Relaxed structures from a DFT study of these cases:
- I in place of one Al atom in the top plane of the Al/Rh-terminated RhAl(110) surface
- I in place of one Al atom 2.2 Å below the Al/Rh-terminated RhAl(110) surface
- I in place of one Al atom 4.3 Å below the Al/Rh-terminated RhAl(110) surface

They can include metastable forms, forms that only their symmetry keeps from distorting, and reference structures, such as a clean host or a free molecule. Many lattices were held, and may come from another functional. Learned potentials proposed many of the starting structures, and made any amorphous part.

A slab (35 Al, 1 I and 36 Rh atoms), relaxed in rev-vdW-DF2 with the first 24 atoms held:
72
Lattice="8.9631 0 0 -2.9877 8.4505 0 0 0 24.1" pbc="T T F"
Rh 4.482 0 5.5
Al 1.992 0.704 5.5
Rh -0.498 1.408 5.5
Al 5.975 2.113 5.5
Rh 3.486 2.817 5.5
Al 0.996 3.521 5.5
Rh -1.494 4.225 5.5
Al 4.979 4.929 5.5
Rh 2.49 5.634 5.5
Al 0 6.338 5.5
Rh -2.49 7.042 5.5
Al 3.984 7.746 5.5
Al 0 0 7.613
Rh 6.473 0.704 7.613
Al 3.984 1.408 7.613
Rh 1.494 2.113 7.613
Al -0.996 2.817 7.613
Rh 5.477 3.521 7.613
Al 2.988 4.225 7.613
Rh 0.498 4.929 7.613
Al -1.992 5.634 7.613
Rh 4.482 6.338 7.613
Al 1.992 7.042 7.613
Rh -0.498 7.746 7.613
Rh 4.484 0.001 9.721
Al 1.988 0.703 9.711
Rh -0.498 1.408 9.716
Al 5.979 2.114 9.71
Rh 3.483 2.816 9.722
Al 0.993 3.521 9.714
Rh -1.492 4.227 9.719
Al 4.981 4.932 9.713
Rh 2.49 5.633 9.726
Al -0.001 6.336 9.713
Rh 6.471 7.04 9.719
Al 3.986 7.746 9.714
Rh 6.489 0.71 11.818
Al 3.983 1.408 11.827
Rh 1.477 2.106 11.818
Al -0.996 2.819 11.844
Rh 5.49 3.525 11.81
Al 2.99 4.217 11.832
Rh 0.491 4.927 11.83
Al -1.992 5.633 11.848
Rh 4.488 6.339 11.831
Al 1.989 7.05 11.833
Rh -0.511 7.742 11.811
Al 5.974 8.448 11.844
Rh 8.464 1.408 13.924
Rh 3.483 2.834 13.855
Rh 7.467 4.221 13.923
Rh 2.489 5.633 13.876
Rh -2.487 7.046 13.925
Rh 1.496 8.433 13.855
Al 2.021 0.712 13.956
Al 5.945 2.106 13.957
Al 1.003 3.515 13.978
Al 4.982 4.923 13.979
Al -0.002 6.343 13.978
Al 3.975 7.751 13.978
Rh 6.439 0.754 15.97
Rh 1.524 2.062 15.97
Rh 5.5 3.483 15.973
Al 2.986 4.232 16.041
Rh 0.512 4.936 15.978
Rh 4.466 6.329 15.978
Al 1.994 7.029 16.041
Rh -0.52 7.785 15.973
Al 8.897 0 16.143
Al -0.932 2.816 16.144
Al 6.971 5.633 16.15
I 3.988 1.38 17.346

A slab (35 Al, 1 I and 36 Rh atoms), relaxed in rev-vdW-DF2 with the first 24 atoms held:
72
Lattice="8.9631 0 0 -2.9877 8.4505 0 0 0 24.1" pbc="T T F"
Rh 4.482 0 5.5
Al 1.992 0.704 5.5
Rh -0.498 1.408 5.5
Al 5.975 2.113 5.5
Rh 3.486 2.817 5.5
Al 0.996 3.521 5.5
Rh -1.494 4.225 5.5
Al 4.979 4.929 5.5
Rh 2.49 5.634 5.5
Al 0 6.338 5.5
Rh -2.49 7.042 5.5
Al 3.984 7.746 5.5
Al 0 0 7.613
Rh 6.473 0.704 7.613
Al 3.984 1.408 7.613
Rh 1.494 2.113 7.613
Al -0.996 2.817 7.613
Rh 5.477 3.521 7.613
Al 2.988 4.225 7.613
Rh 0.498 4.929 7.613
Al -1.992 5.634 7.613
Rh 4.482 6.338 7.613
Al 1.992 7.042 7.613
Rh -0.498 7.746 7.613
Rh 4.486 0.005 9.717
Al 1.99 0.708 9.711
Rh 8.463 1.408 9.729
Al 5.975 2.113 9.719
Rh 3.488 2.817 9.729
Al 0.998 3.517 9.71
Rh 7.465 4.22 9.717
Al 4.978 4.928 9.716
Rh 2.499 5.633 9.718
Al 0 6.338 9.704
Rh 6.464 7.043 9.718
Al 3.985 7.748 9.716
Al 8.953 0.011 11.849
Rh 6.472 0.707 11.839
Al 3.981 1.421 11.848
Rh 1.494 2.113 11.84
Al 7.97 2.804 11.848
Rh 5.479 3.518 11.839
Al 2.998 4.215 11.849
Rh 0.509 4.906 11.782
Al 6.943 5.623 11.805
Rh 4.482 6.338 11.84
Al 2.02 7.052 11.805
Rh -0.509 7.77 11.782
Rh 4.489 0.038 13.896
Rh 8.456 1.405 13.936
Rh 3.495 2.82 13.936
Rh 7.462 4.187 13.896
Rh 2.524 5.609 13.902
Rh 6.439 7.066 13.902
Al 1.966 0.778 14.024
Al 5.975 2.113 14.017
Al 1.022 3.447 14.024
Al 4.988 4.93 14.026
Al 3.975 7.746 14.026
I 0 6.338 14.207
Rh 6.471 0.699 16.016
Rh 5.48 3.526 16.016
Rh 4.482 6.338 16.025
Rh 1.494 2.113 16.057
Rh 0.532 4.835 16.129
Rh -0.532 7.84 16.129
Al 8.931 0.008 16.258
Al 4.002 1.433 16.258
Al 7.948 2.791 16.259
Al 3.019 4.217 16.258
Al 6.892 5.604 16.484
Al 2.071 7.071 16.484

A slab (35 Al, 1 I and 36 Rh atoms), relaxed in rev-vdW-DF2 with the first 24 atoms held:
72
Lattice="8.9631 0 0 -2.9877 8.4505 0 0 0 24.1" pbc="T T F"
Rh 4.482 0 5.5
Al 1.992 0.704 5.5
Rh -0.498 1.408 5.5
Al 5.975 2.113 5.5
Rh 3.486 2.817 5.5
Al 0.996 3.521 5.5
Rh -1.494 4.225 5.5
Al 4.979 4.929 5.5
Rh 2.49 5.634 5.5
Al 0 6.338 5.5
Rh -2.49 7.042 5.5
Al 3.984 7.746 5.5
Al 0 0 7.613
Rh 6.473 0.704 7.613
Al 3.984 1.408 7.613
Rh 1.494 2.113 7.613
Al -0.996 2.817 7.613
Rh 5.477 3.521 7.613
Al 2.988 4.225 7.613
Rh 0.498 4.929 7.613
Al -1.992 5.634 7.613
Rh 4.482 6.338 7.613
Al 1.992 7.042 7.613
Rh -0.498 7.746 7.613
Rh 4.482 0 9.742
Al 1.99 0.691 9.727
Rh 8.461 1.404 9.737
Al 5.987 2.104 9.727
Rh 3.5 2.777 9.693
Al 0.957 3.507 9.687
Rh -1.494 4.225 9.733
Al 5.019 4.944 9.687
Rh 2.476 5.673 9.693
Al -0.011 6.347 9.727
Rh -2.485 7.047 9.737
Al 3.986 7.76 9.727
Al 0 0 11.89
Rh 6.483 0.707 11.868
Al 4.009 1.342 11.896
Rh 1.461 2.052 11.869
Al -0.987 2.807 11.893
Rh 5.546 3.498 11.867
I 2.988 4.226 11.925
Rh 0.43 4.953 11.867
Al 6.963 5.643 11.893
Rh 4.515 6.399 11.869
Al 1.968 7.109 11.896
Rh -0.507 7.743 11.868
Rh 4.483 0 13.984
Rh 8.463 1.402 13.972
Rh 3.501 2.774 14.035
Rh -1.493 4.225 13.976
Rh 2.476 5.677 14.035
Rh -2.486 7.049 13.971
Al 1.986 0.691 14.065
Al 5.993 2.108 14.063
Al 0.946 3.503 14.126
Al 5.031 4.948 14.126
Al -0.015 6.343 14.063
Al 3.992 7.76 14.065
Rh 6.475 0.707 16.057
Rh 1.493 2.102 16.076
Rh 5.484 3.51 16.075
Rh 0.494 4.942 16.075
Rh 4.486 6.349 16.076
Rh -0.497 7.744 16.057
Al 0.002 0 16.252
Al 3.988 1.394 16.292
Al -0.997 2.821 16.262
Al 2.989 4.226 16.302
Al -1.987 5.631 16.262
Al 1.99 7.058 16.292
